Relaxed surfaces of SiZnAl2Rh2Li2 (P-4m2)

Miller indices refer to the conventional cell with roughly a = 4.2 Å, c = 6.0 Å. A slab's termination, or an adsorbate's site, needn't be the most stable one. Unless it was free, the lattice is the bulk crystal's, which may come from another functional.

A (101) slab (6 Al, 6 Li, 6 Rh, 3 Si and 3 Zn atoms), relaxed in r2SCAN with the first 8 atoms held:
24
Lattice="4.2183 0 0 0 7.2368 0 0 0 23.8114" pbc="T T F"
Li 0 4.68 10.598
Li 2.109 1.188 10.689
Si 0 2.319 11.5
Al 2.109 5.937 11.5
Rh 2.109 3.494 12.342
Rh 0 7.152 12.371
Zn 2.109 1.09 13.214
Al 0 4.708 13.214
Li 0 7.077 7.079
Li 2.109 3.674 7.152
Al 2.109 1.137 8.235
Si 0 4.793 8.246
Rh 2.109 5.946 8.833
Rh 0 2.363 8.934
Zn 2.109 3.558 9.783
Al 0 7.15 9.796
Li 0 2.157 14.01
Li 2.109 6.055 14.163
Al 2.109 3.52 15.061
Rh 2.109 1.097 15.726
Rh 0 4.772 15.663
Si 0 7.171 15.687
Al 0 2.397 16.521
Zn 2.109 5.868 16.638

A (101) slab (6 Al, 6 Li, 6 Rh, 3 Si and 3 Zn atoms), relaxed in r2SCAN with the first 10 atoms held:
24
Lattice="4.2183 0 0 0 7.2368 0 0 0 24.5318" pbc="T T F"
Li 0 4.68 10.507
Li 2.109 1.188 10.598
Si 0 2.319 11.409
Al 2.109 5.937 11.409
Rh 2.109 3.494 12.252
Rh 0 7.152 12.28
Zn 2.109 1.09 13.123
Al 0 4.708 13.123
Li 0 2.221 13.934
Li 2.109 5.966 14.025
Li 2.109 3.715 7.054
Al 2.109 1.082 8.118
Si 0 4.89 8.123
Rh 2.109 5.913 8.839
Rh 0 2.394 8.881
Al 0 7.167 9.549
Zn 2.109 3.533 9.689
Si 0 7.119 14.881
Al 2.109 3.421 15.014
Rh 0 4.724 15.566
Rh 2.109 0.956 15.682
Al 0 2.3 16.424
Zn 2.109 5.723 16.528
Li 0 7.023 17.496

A (100) slab (6 Al, 6 Li, 6 Rh, 3 Si and 3 Zn atoms), relaxed in r2SCAN with the first 8 atoms held:
24
Lattice="4.2183 0 0 0 5.8802 0 0 0 24.8858" pbc="T T F"
Zn 2.109 0 11.388
Li 0 1.392 11.388
Al 2.109 2.94 11.388
Rh 0 4.435 11.388
Si 0 0 13.498
Rh 2.109 1.445 13.498
Al 0 2.94 13.498
Li 2.109 4.488 13.498
Li 0 1.455 6.865
Zn 2.109 5.812 7.093
Al 2.109 3.112 7.254
Rh 0 4.456 7.419
Rh 2.109 1.442 9.225
Si 0 0.069 9.272
Al 0 2.906 9.298
Li 2.109 4.535 9.349
Rh 0 4.483 15.456
Li 0 1.431 15.558
Al 2.109 3.027 15.715
Zn 2.109 5.858 15.802
Si 0 0.117 17.676
Rh 2.109 1.555 17.704
Al 0 3.022 17.656
Li 2.109 4.651 18.695

A (001) slab (12 Al, 12 Li, 12 Rh, 6 Si and 6 Zn atoms), relaxed in r2SCAN:
48
Lattice="5.9656 0 0 0 5.9656 0 0 0 31.9807" pbc="T T F"
Li 5.593 2.834 6.964
Si 5.744 0.17 7.492
Zn 3.566 1.145 7.708
Li 1.68 4.467 8.135
Rh 1.351 1.433 8.68
Rh 4.425 4.558 8.673
Al 2.963 2.914 10.025
Al 5.837 2.964 9.982
Al 2.913 0.01 10.105
Al 5.858 0.004 10.123
Rh 1.401 4.451 11.549
Li 1.398 1.526 11.605
Li 4.383 4.424 11.615
Rh 4.407 1.479 11.673
Si 2.883 2.982 13.02
Zn 5.908 3.001 13.042
Zn 2.868 5.931 13.013
Si 5.902 5.928 12.985
Li 4.397 1.461 14.407
Li 1.406 4.471 14.433
Rh 1.402 1.471 14.464
Rh 4.388 4.469 14.455
Al 2.899 2.972 15.949
Al 5.878 2.972 15.957
Al 2.896 5.947 15.962
Al 5.882 5.948 15.97
Li 1.415 1.492 17.512
Rh 4.384 1.483 17.455
Li 4.389 4.447 17.487
Rh 1.405 4.45 17.465
Si 2.919 2.991 18.934
Zn 5.851 2.986 18.906
Zn 2.927 5.918 18.878
Si 5.866 5.938 18.899
Rh 1.425 1.474 20.246
Li 4.381 1.429 20.315
Li 1.4 4.494 20.305
Rh 4.386 4.467 20.37
Al 2.876 2.949 21.797
Al 5.897 2.944 21.815
Al 5.948 0.041 21.895
Al 2.856 5.955 21.936
Rh 4.335 1.52 23.24
Rh 1.444 4.362 23.245
Li 4.665 4.462 23.788
Zn 0.579 1.819 24.22
Si 2.763 2.784 24.428
Li 2.601 0.119 24.954

A (112) slab (10 Al, 10 Li, 10 Rh, 5 Si and 5 Zn atoms), relaxed in r2SCAN:
40
Lattice="5.9656 0 0 0 8.3765 0 0 0 22.8268" pbc="T T F"
Li 4.42 8.236 6.666
Li 4.44 4.292 6.871
Zn 0.125 6.293 7.231
Al 0.082 2.057 7.296
Al 2.88 2.076 7.319
Si 2.815 6.271 7.341
Rh 1.567 8.347 7.32
Rh 1.465 4.173 7.407
Si 5.926 4.097 9.255
Zn 3.037 4.159 9.319
Rh 4.527 6.198 9.284
Al 3.015 8.282 9.296
Al 5.945 8.336 9.253
Rh 4.438 2.045 9.38
Li 1.454 6.147 9.39
Li 1.505 2.094 9.46
Zn 0.016 2.004 11.413
Si 2.995 2.004 11.413
Li 4.509 4.031 11.372
Rh 1.504 4.091 11.411
Al 3.036 6.192 11.413
Al 5.957 6.192 11.413
Rh 1.504 8.293 11.416
Li 4.509 8.353 11.455
Li 1.505 1.913 13.367
Rh 4.438 1.963 13.447
Li 1.454 6.237 13.437
Al 3.015 4.101 13.53
Rh 4.527 6.185 13.543
Zn 3.037 8.224 13.508
Al 5.945 4.048 13.574
Si 5.926 8.287 13.572
Rh 1.465 8.211 15.419
Al 2.88 1.931 15.508
Al 0.082 1.95 15.531
Rh 1.567 4.037 15.506
Si 2.815 6.113 15.486
Zn 0.125 6.091 15.596
Li 4.44 8.091 15.956
Li 4.42 4.147 16.161

A (201) slab (12 Al, 12 Li, 12 Rh, 6 Si and 6 Zn atoms), relaxed in r2SCAN with the first 18 atoms held:
48
Lattice="4.2183 0 0 0 12.4941 0 0 0 27.1919" pbc="T T F"
Si 0 4.111 11.611
Zn 2.109 10.358 11.611
Rh 2.109 5.471 12.099
Li 0 11.668 12.081
Al 2.109 0.631 12.603
Al 0 6.878 12.603
Rh 0 2.038 13.108
Li 2.109 8.335 13.126
Zn 2.109 3.399 13.596
Si 0 9.646 13.596
Li 0 4.709 14.066
Rh 2.109 11.006 14.084
Al 2.109 6.166 14.589
Al 0 12.413 14.589
Li 2.109 1.376 15.111
Rh 0 7.573 15.093
Si 0 2.687 15.581
Zn 2.109 8.934 15.581
Li 2.109 4.341 7.055
Si 0 5.768 7.838
Rh 2.109 6.991 8.214
Li 2.109 10.289 8.183
Al 2.109 2.055 8.804
Al 0 8.417 8.756
Rh 0 3.52 9.21
Zn 2.109 4.902 9.599
Si 0 11.081 9.638
Rh 2.109 12.388 10.115
Li 0 6.206 10.222
Al 0 1.28 10.474
Al 2.109 7.729 10.558
Li 2.109 2.813 11.192
Rh 0 8.98 11.297
Li 0 10.266 15.974
Rh 2.109 3.98 16.102
Al 0 5.403 16.536
Al 2.109 11.697 16.717
Rh 0 0.604 16.925
Li 2.109 6.997 17.028
Si 0 8.327 17.524
Zn 2.109 1.817 17.629
Rh 2.109 9.538 18.102
Li 0 3.217 18.288
Al 0 11.041 18.417
Al 2.109 4.94 18.476
Rh 0 6.324 18.8
Zn 2.109 7.425 19.627
Li 0 8.984 20.153

A (101) slab (6 Al, 6 Li, 6 Rh, 3 Si and 3 Zn atoms), relaxed in RPBE with the first 8 atoms held:
24
Lattice="4.2793 0 0 0 7.3553 0 0 0 23.9583" pbc="T T F"
Li 2.14 1.225 10.744
Li 0 4.772 10.65
Si 0 2.376 11.568
Al 2.14 6.054 11.568
Rh 2.14 3.581 12.429
Rh 0 7.281 12.446
Zn 2.14 1.131 13.308
Al 0 4.809 13.308
Li 0 7.209 7.113
Li 2.14 3.747 7.191
Al 2.14 1.17 8.242
Si 0 4.889 8.254
Rh 2.14 6.065 8.859
Rh 0 2.411 8.963
Zn 2.14 3.633 9.829
Al 0 7.282 9.839
Li 0 2.223 14.107
Li 2.14 6.17 14.283
Al 2.14 3.592 15.181
Rh 0 4.867 15.797
Si 0 7.309 15.762
Rh 2.14 1.134 15.869
Al 0 2.447 16.661
Zn 2.14 5.978 16.827

A (101) slab with H added as an adsorbate (12 Al, 1 H, 12 Li, 12 Rh, 6 Si and 6 Zn atoms), relaxed in RPBE with the first 32 atoms held:
49
Lattice="4.2793 7.3553 0 -4.2793 7.3553 0 0 0 23.9583" pbc="T T F"
Li -2.14 3.747 5.941
Li 2.14 3.747 5.941
Li 0 7.209 5.863
Li 0 14.565 5.863
Si 0 4.889 7.004
Al -2.14 8.526 6.992
Al 2.14 8.526 6.992
Si 0 12.244 7.004
Rh -2.14 6.065 7.609
Rh 2.14 6.065 7.609
Rh 0 2.411 7.713
Rh 0 9.766 7.713
Al 0 7.282 8.589
Zn -2.14 10.989 8.579
Zn 2.14 10.989 8.579
Al 0 14.638 8.589
Li 0 4.772 9.4
Li 0 12.127 9.4
Li -2.14 8.581 9.494
Li 2.14 8.581 9.494
Si 0 2.376 10.318
Al -2.14 6.054 10.318
Al 2.14 6.054 10.318
Si 0 9.731 10.318
Rh 0 7.281 11.196
Rh -2.14 10.936 11.179
Rh 2.14 10.936 11.179
Rh 0 14.637 11.196
Al 0 4.809 12.058
Zn -2.14 8.486 12.058
Zn 2.14 8.486 12.058
Al 0 12.164 12.058
Li 0 9.62 12.845
Li 0 2.21 13.013
Li -2.182 6.148 13.024
Li 2.182 6.148 13.023
Al -2.153 10.93 13.991
Al 2.153 10.93 13.991
Si 0 7.304 14.256
Rh 0 4.886 14.501
Rh -2.113 8.458 14.584
Rh 2.114 8.458 14.584
Rh 0 12.211 14.563
Si 0 14.685 14.618
Al 0 9.753 15.407
Zn -2.118 5.98 15.582
Zn 2.118 5.979 15.58
Al 0.001 2.465 15.712
H 0.001 2.513 17.315

A (101) slab with H added as an adsorbate (12 Al, 1 H, 12 Li, 12 Rh, 6 Si and 6 Zn atoms), relaxed in RPBE with the first 32 atoms held:
49
Lattice="4.2793 7.3553 0 -4.2793 7.3553 0 0 0 23.9583" pbc="T T F"
Li -2.14 3.747 5.941
Li 2.14 3.747 5.941
Li 0 7.209 5.863
Li 0 14.565 5.863
Si 0 4.889 7.004
Al -2.14 8.526 6.992
Al 2.14 8.526 6.992
Si 0 12.244 7.004
Rh -2.14 6.065 7.609
Rh 2.14 6.065 7.609
Rh 0 2.411 7.713
Rh 0 9.766 7.713
Al 0 7.282 8.589
Zn -2.14 10.989 8.579
Zn 2.14 10.989 8.579
Al 0 14.638 8.589
Li 0 4.772 9.4
Li 0 12.127 9.4
Li -2.14 8.581 9.494
Li 2.14 8.581 9.494
Si 0 2.376 10.318
Al -2.14 6.054 10.318
Al 2.14 6.054 10.318
Si 0 9.731 10.318
Rh 0 7.281 11.196
Rh -2.14 10.936 11.179
Rh 2.14 10.936 11.179
Rh 0 14.637 11.196
Al 0 4.809 12.058
Zn -2.14 8.486 12.058
Zn 2.14 8.486 12.058
Al 0 12.164 12.058
Li -0.007 9.615 12.84
Li 0.006 2.223 12.854
Li -2.168 6.174 13.022
Li 2.169 6.15 13.003
Al -2.152 10.947 13.928
Al 2.136 10.942 13.941
Si 0.004 7.291 14.17
Si 0.002 14.665 14.428
Rh -0.011 4.861 14.538
Rh -0.007 12.207 14.529
Rh 2.119 8.477 14.582
Rh -2.15 8.504 14.74
Al -0.051 2.424 15.398
Al 0.044 9.763 15.4
Zn 2.121 6.002 15.549
Zn -2.134 5.967 15.554
H -1.47 9.046 16.219

A (101) slab with H added as an adsorbate (12 Al, 1 H, 12 Li, 12 Rh, 6 Si and 6 Zn atoms), relaxed in RPBE with the first 32 atoms held:
49
Lattice="4.2793 7.3553 0 -4.2793 7.3553 0 0 0 23.9583" pbc="T T F"
Zn -2.14 5.978 5.881
Zn 2.14 5.978 5.881
Al 0 2.447 6.047
Al 0 9.802 6.047
Rh -2.14 8.489 6.84
Rh 2.14 8.489 6.84
Rh 0 4.867 6.912
Si 0 7.309 6.946
Rh 0 12.222 6.912
Si 0 14.665 6.946
Al -2.14 10.947 7.528
Al 2.14 10.947 7.528
Li -2.14 6.17 8.425
Li 2.14 6.17 8.425
Li 0 2.223 8.602
Li 0 9.578 8.602
Al 0 4.809 9.4
Zn -2.14 8.486 9.4
Zn 2.14 8.486 9.4
Al 0 12.164 9.4
Rh 0 7.281 10.262
Rh -2.14 10.936 10.279
Rh 2.14 10.936 10.279
Rh 0 14.637 10.262
Si 0 2.376 11.141
Al -2.14 6.054 11.141
Al 2.14 6.054 11.141
Si 0 9.731 11.141
Li -2.14 8.581 11.964
Li 2.14 8.581 11.964
Li 0 4.772 12.058
Li 0 12.127 12.058
Zn -2.094 3.611 12.885
Al 0.001 7.279 12.863
Zn -2.167 10.981 12.873
Al -0.004 14.639 12.869
Rh -0.006 9.778 13.767
Rh -2.153 6.067 13.863
Rh 2.135 6.064 13.875
Rh 0.015 2.387 13.962
Si -0.004 12.248 14.439
Si -0.019 4.937 14.455
Al -2.069 8.493 14.465
Al 2.089 8.518 14.466
H 0.707 1.945 15.468
Li 2.125 3.74 15.495
Li -2.169 3.762 15.504
Li 0.011 7.203 15.632
Li 0.008 14.591 15.569
